Relaxed surfaces of KGeAl2As (P3m1)

Miller indices refer to the conventional cell with roughly a = 4.1 Å, c = 8.2 Å. A slab's termination, or an adsorbate's site, needn't be the most stable one. Unless it was free, the lattice is the bulk crystal's, which may come from another functional.

A (0001) slab (8 Al, 4 As, 4 Ge and 4 K atoms), relaxed in r2SCAN+rVV10 with the first 10 atoms held:
20
Lattice="4.1297 0 0 0 7.1529 0 0 0 31.8368" pbc="T T F"
Al 0 2.384 12.641
Al 2.065 5.961 12.641
As 2.065 1.192 13.544
As 0 4.769 13.544
K 0 0 15.918
K 2.065 3.576 15.918
Ge 0 2.384 18.259
Ge 2.065 5.961 18.259
Al 2.065 1.192 18.924
Al 0 4.769 18.924
K 0 7.136 8.038
Ge 0 2.389 10.094
Ge 2.065 5.939 10.12
Al 2.065 1.205 10.805
Al 0 4.739 10.763
Al 0 2.358 20.778
Al 2.065 5.99 20.79
As 2.065 1.181 21.697
As 0 4.786 21.675
K 2.065 3.589 23.743

A (11-20) slab (12 Al, 6 As, 6 Ge and 6 K atoms), relaxed in r2SCAN+rVV10:
30
Lattice="7.1529 0 0 0 8.1384 0 0 0 25.8843" pbc="T T F"
K 3.533 8.118 7.423
Ge 5.842 2.515 7.472
As 1.25 5.628 7.81
Al 6.068 4.865 8.047
Al 0.998 3.192 8.063
K 7.148 0.001 9.653
Ge 2.464 2.269 9.811
Al 4.839 3.001 9.778
Al 2.401 4.86 9.891
As 4.738 5.806 9.908
Ge 5.978 2.298 11.885
Al 1.216 2.961 11.899
Al 5.974 4.826 11.91
As 1.203 5.701 11.939
K 3.568 8.106 11.943
As 4.779 5.701 13.945
K 7.144 8.106 13.941
Ge 2.402 2.298 13.999
Al 4.792 2.961 13.985
Al 2.398 4.826 13.974
Al 5.977 4.86 15.993
As 1.162 5.806 15.976
Ge 6.04 2.269 16.074
Al 1.263 3.001 16.106
K 3.572 0.001 16.232
Al 4.575 3.192 17.821
Al 2.492 4.865 17.837
As 4.826 5.628 18.074
Ge 2.265 2.515 18.412
K 7.109 8.118 18.462

A (0001) slab (4 Al, 2 As, 2 Ge and 2 K atoms), relaxed in r2SCAN+rVV10 with the first 3 atoms held:
10
Lattice="4.1297 0 0 -2.0649 3.5764 0 0 0 29.4628" pbc="T T F"
Al 0 2.384 12.641
As 2.065 1.192 13.544
K 0 0 15.918
K 0 0 7.867
Ge 0 2.384 10.116
Al 2.065 1.192 10.822
Ge 0 2.384 18.18
Al 2.065 1.192 19.043
Al 0 2.384 20.816
As 2.065 1.192 21.644

A (01-11) slab (10 Al, 5 As, 5 Ge and 5 K atoms), relaxed in r2SCAN+rVV10 with the first 9 atoms held:
25
Lattice="4.1297 0 0 -2.0649 8.8896 0 0 0 30.4946" pbc="T T F"
Ge 0 4.059 12.068
Al 2.065 5.148 12.892
Al 2.065 7.805 14.328
As 2.065 0.222 15.056
K 0 2.875 15.193
Ge 2.065 5.498 15.342
Al 0 6.587 16.166
Al 2.065 0.355 17.603
As 0 1.661 18.331
K 0 0.09 8.176
Al 2.065 5.031 8.153
Ge 2.065 2.689 8.516
As 0 6.379 8.558
Al 0 3.667 9.6
Al 0 6.386 11.09
K 2.065 1.431 11.782
As 2.065 7.681 11.802
K 2.065 4.342 18.476
Ge 0 6.96 18.69
Al 2.065 8.083 19.501
Al 0 1.94 20.785
As 2.065 3.132 21.62
K 0 5.82 21.975
Ge 2.065 8.472 22.046
Al 2.065 0.82 22.36

A (01-12) slab (24 Al, 12 As, 12 Ge and 12 K atoms), relaxed in r2SCAN+rVV10 with the first 30 atoms held:
60
Lattice="8.2594 0 0 0 10.835 0 0 0 31.678" pbc="T T F"
Ge 2.065 7.265 12.503
Ge 6.195 7.265 12.503
Al 0 8.552 12.959
Al 4.13 8.552 12.959
K 0 4.72 13.153
K 4.13 4.72 13.153
Al 0 0.684 13.525
Al 4.13 0.684 13.525
As 2.065 2.15 13.824
As 6.195 2.15 13.824
Ge 0 9.626 15.189
Ge 4.13 9.626 15.189
Al 2.065 0.078 15.645
Al 6.195 0.078 15.645
K 2.065 7.081 15.839
K 6.195 7.081 15.839
Al 2.065 3.045 16.212
Al 6.195 3.045 16.212
As 0 4.511 16.511
As 4.13 4.511 16.511
Ge 2.065 1.152 17.876
Ge 6.195 1.152 17.876
Al 0 2.439 18.332
Al 4.13 2.439 18.332
K 0 9.442 18.525
K 4.13 9.442 18.525
Al 0 5.406 18.898
Al 4.13 5.406 18.898
As 2.065 6.872 19.197
As 6.195 6.872 19.197
K 0 10.657 7.717
Al 0 6.934 8.533
Al 4.13 6.974 8.51
As 2.067 8.351 8.469
As 6.192 8.351 8.469
Ge 0 4.792 9.576
Ge 4.13 4.839 9.554
Al 2.062 6.092 10.297
Al 6.197 6.092 10.297
K 2.118 2.32 10.393
K 6.141 2.32 10.393
Al 2.071 9.168 10.856
Al 6.189 9.168 10.856
As 0 10.648 11.138
As 4.13 10.622 11.163
Ge 0 3.554 20.632
Ge 4.13 3.56 20.62
Al 2.079 4.87 21.075
Al 6.181 4.87 21.075
K 2.103 1.023 21.233
K 6.156 1.023 21.233
Al 2.058 7.886 21.457
Al 6.201 7.886 21.457
As 0 9.304 21.872
As 4.13 9.262 21.889
Al 0 7.303 23.256
Al 4.13 7.273 23.282
Ge 2.072 6.022 23.36
Ge 6.188 6.022 23.36
K 0 3.68 24.021
